Relaxed surfaces of AgBa4GeHgSb (R3m)

Miller indices refer to the conventional cell with roughly a = 5.8 Å, c = 28.6 Å. A slab's termination, or an adsorbate's site, needn't be the most stable one. Unless it was free, the lattice is the bulk crystal's, which may come from another functional.

A (0001) slab (2 Ag, 8 Ba, 2 Ge, 2 Hg and 2 Sb atoms), relaxed in r2SCAN with the first 8 atoms held:
16
Lattice="5.8299 0 0 -2.915 5.0489 0 0 0 33.6572" pbc="T T F"
Ag 2.915 1.683 12.568
Ba 0 3.366 13.609
Sb 0 0 15.013
Ba 2.915 1.683 16.174
Hg 0 3.366 17.483
Ba 0 0 18.724
Ge 2.915 1.683 19.662
Ba 0 3.366 20.969
Hg 0 0 7.971
Ba 2.915 1.683 9.098
Ge 0 3.366 10.193
Ba 0 0 11.414
Ag 0 0 22.161
Ba 2.915 1.683 23.095
Sb 0 3.366 24.72
Ba 0 0 25.596

A (11-20) slab (4 Ag, 16 Ba, 4 Ge, 4 Hg and 4 Sb atoms), relaxed in r2SCAN:
32
Lattice="10.0977 0 0 3.3659 9.5827 0 0 0 24.5449" pbc="T T F"
Ba 10.133 3.726 7.728
Ba 3.257 6.297 7.792
Ba 6.761 0.987 7.917
Ag 0.073 0.174 8.014
Sb 3.422 2.588 7.982
Hg 6.7 4.875 8.017
Ba 6.829 8.495 8.061
Ge 10.126 7.083 8.287
Sb 8.388 2.561 10.623
Hg 11.647 5.066 10.572
Ge 5.028 7.236 10.616
Ag 5.118 0.087 10.767
Ba 1.703 1.249 10.845
Ba 4.982 3.728 10.914
Ba 11.827 8.531 10.894
Ba 8.35 6.196 10.997
Ba 3.301 6.196 13.547
Ba 10.031 3.728 13.631
Ba 6.752 1.249 13.7
Ba 6.778 8.531 13.651
Ag 0.069 0.087 13.778
Sb 3.34 2.561 13.922
Ge 10.076 7.236 13.929
Hg 6.598 5.066 13.973
Ge 5.077 7.083 16.258
Ag 5.122 0.174 16.53
Hg 11.749 4.875 16.528
Ba 11.878 8.495 16.484
Ba 1.712 0.987 16.628
Sb 8.471 2.588 16.563
Ba 5.084 3.726 16.817
Ba 8.306 6.297 16.753

A (0001) slab (4 Ag, 16 Ba, 4 Ge, 4 Hg and 4 Sb atoms), relaxed in r2SCAN with the first 18 atoms held:
32
Lattice="5.8299 0 0 0 10.0977 0 0 0 34.9655" pbc="T T F"
Ag 2.915 1.683 12.568
Ag 0 6.732 12.568
Ba 0 3.366 13.609
Ba 2.915 8.415 13.609
Sb 0 0 15.013
Sb 2.915 5.049 15.013
Ba 2.915 1.683 16.174
Ba 0 6.732 16.174
Hg 0 3.366 17.483
Hg 2.915 8.415 17.483
Ba 0 0 18.724
Ba 2.915 5.049 18.724
Ge 2.915 1.683 19.662
Ge 0 6.732 19.662
Ba 0 3.366 20.969
Ba 2.915 8.415 20.969
Ag 0 0 22.151
Ag 2.915 5.049 22.151
Hg 0 10.07 7.98
Ba 2.915 1.686 9.123
Ba 0 6.718 9.15
Ge 0 3.356 10.193
Ge 2.915 8.416 10.168
Ba 0 0.013 11.429
Ba 2.915 5.031 11.384
Ba 2.915 1.675 23.085
Ba 0 6.735 23.104
Sb 0 3.381 24.665
Sb 2.915 8.406 24.691
Ba 2.915 5.041 25.647
Ba 0 0.009 25.662
Hg 2.915 1.683 26.743

A (01-12) slab (3 Ag, 12 Ba, 3 Ge, 3 Hg and 3 Sb atoms), relaxed in r2SCAN with the first 10 atoms held:
24
Lattice="5.8299 0 0 0 10.1567 0 0 0 30.0499" pbc="T T F"
Ag 0 6.903 12.623
Hg 2.915 1.94 12.664
Ba 0 0.148 13.818
Ba 2.915 5.23 13.819
Ge 0 3.439 14.974
Sb 2.915 8.652 15.021
Ba 0 6.769 16.143
Ba 2.915 1.996 16.251
Hg 0 0.267 17.427
Ag 2.915 5.23 17.386
Hg 0 3.548 8.009
Ba 2.915 1.947 9.066
Ba 0 6.784 9.2
Sb 0 0.143 10.104
Ge 2.915 5.157 10.214
Ba 2.915 8.496 11.474
Ba 0 3.632 11.571
Ba 0 3.592 18.564
Ba 2.915 8.586 18.575
Ge 2.915 1.711 19.608
Sb 0 7.012 19.85
Ba 0 0.391 20.994
Ba 2.915 4.943 20.982
Ag 0 3.574 22.011

A (01-15) slab (3 Ag, 12 Ba, 3 Ge, 3 Hg and 3 Sb atoms), relaxed in r2SCAN with the first 10 atoms held:
24
Lattice="5.8299 0 0 2.915 12.7529 0 0 0 26.736" pbc="T T F"
Ba 5.83 9.679 11.248
Hg 2.915 7.636 11.694
Ba 5.83 5.542 12.095
Sb 2.915 3.559 12.594
Ba 5.83 1.393 12.931
Ag 5.83 12.254 13.51
Ba 2.915 10.255 13.994
Ge 5.83 8.162 14.396
Ba 2.915 6.348 15.042
Hg 5.83 4.304 15.488
Hg 5.83 10.904 7.922
Ba 2.915 9.063 8.312
Sb 5.83 7.058 8.8
Ba 2.915 4.968 9.217
Ag 5.83 2.867 9.761
Ba 2.915 0.733 10.202
Ge 2.915 11.46 10.664
Ba 2.915 2.184 15.771
Sb 5.83 0.218 16.433
Ba 5.83 10.897 16.701
Ag 2.915 8.909 17.24
Ba 5.83 6.833 17.806
Ge 2.915 4.659 18.016
Ba 5.83 2.903 18.682
